Relaxed structures: C2/c Nb2O5(100) on Fm-3m LiBr(110)

4 cells of Nb2O5(100) on 5 of LiBr(110), with [001] along [001]; the film is strained by −1.2% and −1.9% in the plane and +1.2% along its normal. The learned potential PET-MAD placed the film on the substrate, for up to three pairs of terminations. DFT then relaxed up to 6 Å on each side of the interface, with the rest of the substrate held and the rest of the film rigid, and the same atoms of each slab alone.

The interface (50 Br, 50 Li, 48 Nb and 120 O atoms), relaxed in r2SCAN+rVV10:
268
Lattice="0 5.4416 0 -19.2389 0 0 0 0 50.4" pbc="T T F"
Br -17.306 5.436 6.7
Br -13.459 5.436 6.7
Br -9.611 5.436 6.7
Br -5.763 5.436 6.7
Br -1.915 5.436 6.7
Li -17.312 2.721 7.073
Li -13.464 2.721 7.073
Li -9.616 2.721 7.073
Li -5.769 2.721 7.073
Li -1.921 2.721 7.073
Li -19.227 0.007 8.472
Li -15.38 0.007 8.472
Li -11.532 0.007 8.472
Li -7.684 0.007 8.472
Li -3.836 0.007 8.472
Br -19.236 2.724 8.699
Br -15.388 2.724 8.699
Br -11.54 2.724 8.699
Br -7.692 2.724 8.699
Br -3.844 2.724 8.699
Br -17.316 5.437 10.583
Br -13.468 5.437 10.583
Br -9.62 5.437 10.583
Br -5.773 5.437 10.583
Br -1.925 5.437 10.583
Li -17.314 2.723 10.67
Li -13.466 2.723 10.67
Li -9.619 2.723 10.67
Li -5.771 2.723 10.67
Li -1.923 2.723 10.67
Li -15.391 0 12.493
Li -11.543 0 12.493
Li -7.696 0 12.493
Li -3.848 0 12.493
Li 0 0 12.493
Br -15.391 2.721 12.493
Br -11.543 2.721 12.493
Br -7.696 2.721 12.493
Br -3.848 2.721 12.493
Br 0 2.721 12.493
Br -17.315 0 14.417
Br -13.467 0 14.417
Br -9.62 0 14.417
Br -5.772 0 14.417
Br -1.924 0 14.417
Li -17.315 2.721 14.417
Li -13.467 2.721 14.417
Li -9.62 2.721 14.417
Li -5.772 2.721 14.417
Li -1.924 2.721 14.417
Li -15.391 0 16.34
Li -11.543 0 16.34
Li -7.696 0 16.34
Li -3.848 0 16.34
Li 0 0 16.34
Br -15.391 2.721 16.34
Br -11.543 2.721 16.34
Br -7.696 2.721 16.34
Br -3.848 2.721 16.34
Br 0 2.721 16.34
Br -17.315 0 18.264
Br -13.467 0 18.264
Br -9.62 0 18.264
Br -5.772 0 18.264
Br -1.924 0 18.264
Li -17.315 2.721 18.264
Li -13.467 2.721 18.264
Li -9.62 2.721 18.264
Li -5.772 2.721 18.264
Li -1.924 2.721 18.264
Br -7.688 2.75 20.029
Li -7.668 0.028 20.144
Li -11.567 0.062 20.146
Br -11.568 2.774 20.111
Br -15.377 2.705 20.24
Br -3.83 2.71 20.244
Br -19.222 2.677 20.259
Li -15.419 5.426 20.251
Li -3.863 5.436 20.252
Li -0.042 5.395 20.321
Li -9.581 2.893 21.861
Br -9.643 0.166 21.983
Li -5.893 2.801 22.014
Br -5.819 0.055 22.051
Li -1.894 2.583 22.105
Li -13.31 2.706 22.074
Br -13.426 0.007 22.201
Li -17.262 2.687 22.181
Br -1.993 5.334 22.209
Br -17.282 5.385 22.205
Br -7.848 3.101 23.622
Li -7.691 0.661 23.716
Br -11.251 2.785 23.808
Li -11.465 0.124 23.915
Br -15.041 2.745 24.028
Br -0.016 2.525 24.093
Li -15.712 0.158 24.156
Br -4.443 2.47 24.229
Li -1.283 4.942 24.592
Li -5.753 4.646 24.972
O -7.101 0.489 25.634
O -2.177 3.631 25.818
O -11.647 0.524 25.904
O -16.35 0.655 25.988
O -2.004 0.816 26.158
O -16.976 3.434 26.189
O -6.696 3.417 26.303
O -4.68 0.2 26.481
O -12.144 3.367 26.466
O -9.418 3.519 26.484
Nb -10.727 2.149 26.654
Nb -5.541 2.07 26.709
Nb -15.481 2.312 26.763
Nb -0.881 2.337 26.779
Nb -8.087 4.874 26.809
Nb -3.052 4.852 26.911
O -18.684 1.21 26.984
O -13.944 1.218 26.959
O -14.529 3.983 26.984
Nb -17.574 5 27.009
Nb -12.914 5.01 27.038
O -9.304 0.824 27.068
O -0.021 4.042 27.109
O -4.173 3.068 27.302
O -6.314 1.809 28.502
O -11.159 2.072 28.537
O -16.058 2.078 28.572
O -1.563 2.158 28.571
O -7.449 4.72 28.607
O -16.91 4.85 28.737
O -12.175 4.918 28.743
O -2.543 4.899 28.725
O -9.639 0.13 29.972
O -4.818 0.111 30.007
O -19.225 0.175 29.952
O -14.441 0.165 29.966
O -9.024 2.846 29.979
O -4.204 2.839 29.98
O -18.627 2.868 29.976
O -13.841 2.88 29.951
Nb -15.405 1.645 30.32
Nb -10.582 1.634 30.294
Nb -5.789 1.627 30.292
Nb -0.984 1.646 30.316
Nb -3.29 4.345 30.4
Nb -17.714 4.355 30.42
Nb -12.894 4.351 30.432
Nb -8.074 4.354 30.356
O -7.292 0.737 31.172
O -16.899 0.766 31.209
O -12.095 0.763 31.205
O -2.462 0.757 31.201
O -6.549 3.444 31.165
O -16.17 3.469 31.205
O -11.369 3.456 31.191
O -1.735 3.461 31.198
O -14.503 1.753 32.295
O -9.694 1.753 32.295
O -4.884 1.753 32.295
O -0.074 1.753 32.295
O -18.582 4.473 32.29
O -13.772 4.473 32.29
O -8.963 4.473 32.29
O -4.153 4.473 32.29
Nb -17.788 0.87 33.124
Nb -12.978 0.87 33.124
Nb -8.168 0.87 33.124
Nb -3.359 0.87 33.124
Nb -15.296 3.589 33.127
Nb -10.486 3.589 33.127
Nb -5.677 3.589 33.127
Nb -0.867 3.589 33.127
O -16.86 2.372 33.511
O -12.05 2.372 33.511
O -7.241 2.372 33.511
O -2.431 2.372 33.511
O -16.224 5.094 33.507
O -11.414 5.094 33.507
O -6.604 5.094 33.507
O -1.794 5.094 33.507
O -18.45 0.431 34.86
O -13.641 0.431 34.86
O -8.831 0.431 34.86
O -4.021 0.431 34.86
O -14.634 3.158 34.864
O -9.825 3.158 34.864
O -5.015 3.158 34.864
O -0.205 3.158 34.864
O -16.22 1.212 36.215
O -11.41 1.212 36.215
O -6.6 1.212 36.215
O -1.79 1.212 36.215
O -16.866 3.932 36.214
O -12.056 3.932 36.214
O -7.246 3.932 36.214
O -2.437 3.932 36.214
Nb -15.299 2.721 36.601
Nb -10.489 2.721 36.601
Nb -5.68 2.721 36.601
Nb -0.87 2.721 36.601
Nb -17.785 5.441 36.596
Nb -12.976 5.441 36.596
Nb -8.166 5.441 36.596
Nb -3.356 5.441 36.596
O -18.583 1.833 37.431
O -13.774 1.833 37.431
O -8.964 1.833 37.431
O -4.154 1.833 37.431
O -14.503 4.56 37.431
O -9.693 4.56 37.431
O -4.883 4.56 37.431
O -0.073 4.56 37.431
O -16.908 0.125 38.533
O -12.098 0.125 38.533
O -7.289 0.125 38.533
O -2.479 0.125 38.533
O -16.177 2.846 38.528
O -11.367 2.846 38.528
O -6.558 2.846 38.528
O -1.748 2.846 38.528
Nb -17.698 1.975 39.357
Nb -12.888 1.975 39.357
Nb -8.079 1.975 39.357
Nb -3.269 1.975 39.357
Nb -15.383 4.698 39.357
Nb -10.573 4.698 39.357
Nb -5.763 4.698 39.357
Nb -0.954 4.698 39.357
O -14.441 0.736 39.761
O -9.631 0.736 39.761
O -4.822 0.736 39.761
O -0.012 0.736 39.761
O -18.644 3.455 39.756
O -13.835 3.455 39.756
O -9.025 3.455 39.756
O -4.215 3.455 39.756
O -17.029 1.528 41.094
O -12.219 1.528 41.094
O -7.409 1.528 41.094
O -2.6 1.528 41.094
O -16.057 4.247 41.093
O -11.248 4.247 41.093
O -6.438 4.247 41.093
O -1.628 4.247 41.093
Nb -17.615 1.417 42.88
Nb -12.806 1.417 42.88
Nb -7.996 1.417 42.88
Nb -3.186 1.417 42.88
O -19.142 2.543 42.886
O -14.332 2.543 42.886
O -9.522 2.543 42.886
O -4.713 2.543 42.886
Nb -15.481 4.139 42.881
Nb -10.671 4.139 42.881
Nb -5.861 4.139 42.881
Nb -1.051 4.139 42.881
O -18.751 5.264 42.885
O -13.941 5.264 42.885
O -9.132 5.264 42.885
O -4.322 5.264 42.885
O -16.361 0.181 43.716
O -11.551 0.181 43.716
O -6.742 0.181 43.716
O -1.932 0.181 43.716
O -16.721 2.901 43.715
O -11.911 2.901 43.715
O -7.102 2.901 43.715
O -2.292 2.901 43.715

The strained slab of C2/c Nb2O5(100) alone (48 Nb and 120 O atoms), relaxed in r2SCAN+rVV10:
168
Lattice="0 5.4416 0 -19.2389 0 0 0 0 32" pbc="T T F"
O -11.742 0.761 7.024
O -2.085 3.474 7.023
O -7.158 0.643 7.278
O -16.278 0.851 7.343
O -6.675 3.364 7.281
O -16.793 3.573 7.34
O -2.092 0.752 7.484
O -11.747 3.488 7.486
O -4.67 0.329 7.702
O -9.166 3.06 7.694
O -18.761 1.185 7.764
O -14.314 3.915 7.774
Nb -10.672 2.02 8.03
Nb -3.178 4.721 8.035
Nb -5.786 1.985 8.066
Nb -15.415 2.246 8.135
Nb -1.033 2.225 8.064
Nb -8.065 4.712 8.068
Nb -17.675 4.961 8.137
Nb -12.818 4.966 8.073
O -4.263 3.031 8.347
O -9.569 0.325 8.354
O -13.876 1.215 8.415
O -19.196 3.922 8.419
O -6.429 1.95 9.854
O -11.178 2.081 9.861
O -1.577 2.08 9.879
O -16.072 2.207 9.913
O -7.416 4.67 9.855
O -12.266 4.808 9.883
O -2.666 4.797 9.862
O -17.012 4.93 9.914
O -14.458 0.163 11.239
O -9.624 0.152 11.242
O -0.015 0.157 11.242
O -18.623 2.883 11.239
O -13.827 2.878 11.242
O -4.218 2.872 11.242
O -4.828 0.147 11.251
O -9.014 2.866 11.253
Nb -5.771 1.65 11.615
Nb -15.393 1.658 11.62
Nb -10.571 1.651 11.614
Nb -0.957 1.654 11.623
Nb -17.687 4.378 11.622
Nb -12.885 4.373 11.627
Nb -8.07 4.369 11.617
Nb -3.27 4.371 11.617
O -12.098 0.769 12.448
O -7.29 0.758 12.45
O -2.48 0.766 12.45
O -1.743 3.488 12.448
O -16.909 0.779 12.465
O -16.171 3.498 12.466
O -11.362 3.485 12.45
O -6.551 3.477 12.451
O -14.501 1.771 13.557
O -9.691 1.771 13.557
O -4.881 1.771 13.557
O -0.072 1.771 13.557
O -18.58 4.491 13.552
O -13.77 4.491 13.552
O -8.96 4.491 13.552
O -4.15 4.491 13.552
Nb -17.785 0.888 14.387
Nb -12.976 0.888 14.387
Nb -8.166 0.888 14.387
Nb -3.356 0.888 14.387
Nb -15.293 3.607 14.39
Nb -10.484 3.607 14.39
Nb -5.674 3.607 14.39
Nb -0.864 3.607 14.39
O -16.858 2.39 14.774
O -12.048 2.39 14.774
O -7.238 2.39 14.774
O -2.428 2.39 14.774
O -16.221 5.111 14.77
O -11.411 5.111 14.77
O -6.602 5.111 14.77
O -1.792 5.111 14.77
O -18.448 0.449 16.123
O -13.638 0.449 16.123
O -8.828 0.449 16.123
O -4.019 0.449 16.123
O -14.632 3.176 16.127
O -9.822 3.176 16.127
O -5.012 3.176 16.127
O -0.203 3.176 16.127
O -16.217 1.23 17.477
O -11.407 1.23 17.477
O -6.598 1.23 17.477
O -1.788 1.23 17.477
O -16.863 3.95 17.476
O -12.053 3.95 17.476
O -7.244 3.95 17.476
O -2.434 3.95 17.476
Nb -17.783 0.017 17.858
Nb -12.973 0.017 17.858
Nb -8.163 0.017 17.858
Nb -3.353 0.017 17.858
Nb -15.297 2.739 17.863
Nb -10.487 2.739 17.863
Nb -5.677 2.739 17.863
Nb -0.867 2.739 17.863
O -18.581 1.85 18.694
O -13.771 1.85 18.694
O -8.961 1.85 18.694
O -4.152 1.85 18.694
O -14.5 4.578 18.693
O -9.69 4.578 18.693
O -4.881 4.578 18.693
O -0.071 4.578 18.693
O -16.906 0.143 19.796
O -12.096 0.143 19.796
O -7.286 0.143 19.796
O -2.476 0.143 19.796
O -16.175 2.864 19.791
O -11.365 2.864 19.791
O -6.555 2.864 19.791
O -1.746 2.864 19.791
Nb -17.696 1.992 20.62
Nb -12.886 1.992 20.62
Nb -8.076 1.992 20.62
Nb -3.267 1.992 20.62
Nb -15.38 4.715 20.62
Nb -10.571 4.715 20.62
Nb -5.761 4.715 20.62
Nb -0.951 4.715 20.62
O -14.438 0.754 21.023
O -9.629 0.754 21.023
O -4.819 0.754 21.023
O -0.009 0.754 21.023
O -18.642 3.473 21.019
O -13.832 3.473 21.019
O -9.022 3.473 21.019
O -4.213 3.473 21.019
O -17.026 1.545 22.356
O -12.217 1.545 22.356
O -7.407 1.545 22.356
O -2.597 1.545 22.356
O -16.055 4.264 22.355
O -11.245 4.264 22.355
O -6.435 4.264 22.355
O -1.626 4.264 22.355
Nb -17.613 1.435 24.143
Nb -12.803 1.435 24.143
Nb -7.993 1.435 24.143
Nb -3.184 1.435 24.143
O -19.139 2.561 24.148
O -14.33 2.561 24.148
O -9.52 2.561 24.148
O -4.71 2.561 24.148
Nb -15.478 4.157 24.144
Nb -10.668 4.157 24.144
Nb -5.859 4.157 24.144
Nb -1.049 4.157 24.144
O -18.749 5.282 24.147
O -13.939 5.282 24.147
O -9.129 5.282 24.147
O -4.319 5.282 24.147
O -16.358 0.199 24.979
O -11.549 0.199 24.979
O -6.739 0.199 24.979
O -1.929 0.199 24.979
O -16.718 2.919 24.978
O -11.909 2.919 24.978
O -7.099 2.919 24.978
O -2.289 2.919 24.978
